Relaxed structures from a DFT study of Mg on Si's site next to N on O's site in SiO2 (P3221)

They can include metastable forms, forms that only their symmetry keeps from distorting, and reference structures, such as a clean host or a free molecule. Many lattices were held, and may come from another functional. Learned potentials proposed many of the starting structures, and made any amorphous part.

A supercell with the defect (1 Mg, 1 N, 95 O and 47 Si atoms, net moment 1 μB), relaxed in HSE06:
144
Lattice="-12.2981 4.2602 0 -2.4596 -12.7805 0 7.3788 4.2602 10.8321" pbc="T T T"
Si -8.463 -6.281 0.035
Si -11.046 -2.049 0.004
Si -1.187 -1.945 -0.001
O -6.945 -6.031 0.54
O -4.68 -10.308 0.699
O -11.559 -5.919 0.661
O -2.225 -5.923 0.707
O -9.647 -1.794 0.736
O -4.702 -1.659 0.719
O -12.041 2.553 0.659
O -7.198 2.685 0.68
Mg -13.294 -5.344 0.861
O -4.586 -6.93 1.1
O -12.134 -2.658 1.059
O -7.153 -2.542 1.103
O -2.219 -2.391 1.15
O -9.604 1.737 1.092
O -4.749 1.822 1.076
O -9.249 -6.828 1.336
O -2.187 -10.894 1.439
Si -6.023 -6.579 1.745
Si -10.777 -6.574 1.848
Si -1.219 -6.538 1.798
Si -8.566 -2.293 1.824
Si -3.665 -2.213 1.821
Si -11.027 2.019 1.791
Si -6.167 2.1 1.781
Si -3.675 -10.774 1.892
O -1.777 -8.005 2.312
O -11.411 -7.95 2.448
O -6.602 -7.912 2.429
O -4.123 -3.654 2.378
O 0.72 -3.634 2.403
O -6.697 0.703 2.389
O -9.05 -3.67 2.497
O -1.801 0.615 2.482
O -5.912 -5.459 2.902
O -1.057 -5.499 2.995
O -8.449 -1.157 2.959
O 1.422 -1.158 2.968
O -6.029 3.156 2.993
O -3.779 -9.615 3.067
O -10.782 -5.562 3.137
O -3.626 -1.176 3.05
Si -2.699 -8.562 3.602
Si -7.536 -8.484 3.613
Si -5.035 -4.281 3.551
Si -0.179 -4.269 3.577
Si -7.529 0.006 3.58
Si -9.921 4.247 3.59
Si -9.968 -4.296 3.669
Si -2.692 -0.009 3.651
O -11.013 -3.171 4.191
O -1.17 -3.156 4.179
O -5.99 -3.144 4.175
O -8.432 -7.317 4.269
O -3.479 -7.332 4.281
O -8.477 1.082 4.306
O -3.636 1.121 4.297
O 1.438 1.096 4.287
O -1.65 -9.177 4.658
O -4.11 -4.853 4.744
O 0.763 -4.878 4.73
O -6.526 -0.625 4.68
O -1.733 -0.638 4.79
O -9.006 3.608 4.765
O -4.149 3.661 4.776
O -9.013 -4.793 4.878
Si 1.252 -6.289 5.332
Si -6.061 -2.022 5.332
Si -8.528 -6.222 5.45
Si -3.605 -6.212 5.441
Si -1.194 -2.042 5.351
Si -8.529 2.232 5.434
Si -3.629 2.279 5.414
Si 1.328 2.258 5.391
O -9.555 -1.83 5.884
O 0.296 -1.848 5.918
O -4.631 -1.805 6.041
O -2.156 2.478 6.024
O -7.075 -6.003 6.098
O -2.158 -5.961 6.091
O -7.078 2.443 6.097
O 2.761 2.524 6.076
O 0.292 -6.744 6.544
O -2.156 -2.557 6.539
O -7.11 -2.516 6.456
O -4.621 -6.66 6.617
O 2.752 -2.482 6.604
O -4.587 1.808 6.621
O 0.306 1.848 6.572
O -7.08 6.032 6.591
Si -8.583 -2.307 7.065
Si 1.256 -2.243 7.146
Si -1.143 -6.493 7.227
Si -3.585 -2.226 7.194
Si -6.047 2.006 7.249
Si 3.758 2.004 7.232
Si -1.153 2.066 7.216
Si -6.075 -6.418 7.282
O 3.187 -7.895 7.794
O -1.655 -7.878 7.86
O 0.763 -3.597 7.856
O -6.497 0.59 7.892
O 3.269 0.609 7.87
O -4.091 -3.547 7.962
O -1.572 0.701 7.955
O -4.097 4.999 7.998
O 3.735 -5.354 8.144
O 1.234 -1.031 8.211
O -3.466 -1.05 8.275
O -1.168 3.259 8.309
O -1.055 -5.398 8.401
O -6.069 -5.21 8.366
O 3.814 3.118 8.399
O -5.989 3.154 8.38
Si -7.376 -0.32 8.876
Si 2.288 -8.495 8.998
Si -0.137 -4.237 9.03
Si -5.161 -4.061 9.038
Si 2.341 -0.134 8.959
Si -2.539 0.007 9.047
Si -0.169 4.314 9.004
Si -5.078 4.293 9.071
O -6.267 -2.777 9.227
O 1.362 -7.359 9.656
O -1.097 -3.132 9.692
N -6.309 -1.511 9.675
O -3.525 1.125 9.665
O -6.045 5.397 9.727
O -1.016 5.526 9.66
O 3.28 -1.148 9.807
O 1.575 0.967 9.841
O 4.366 -3.644 10.071
O 0.729 3.52 10.086
O 5.728 3.681 10.124
O 0.845 -4.841 10.155
O -1.646 -0.653 10.217
O -4.189 3.609 10.235
O -4.363 -4.759 10.257
Si 1.278 -6.243 10.828
Si 3.855 -2.269 10.795
Si 1.293 2.207 10.831
Si -1.242 6.639 10.819
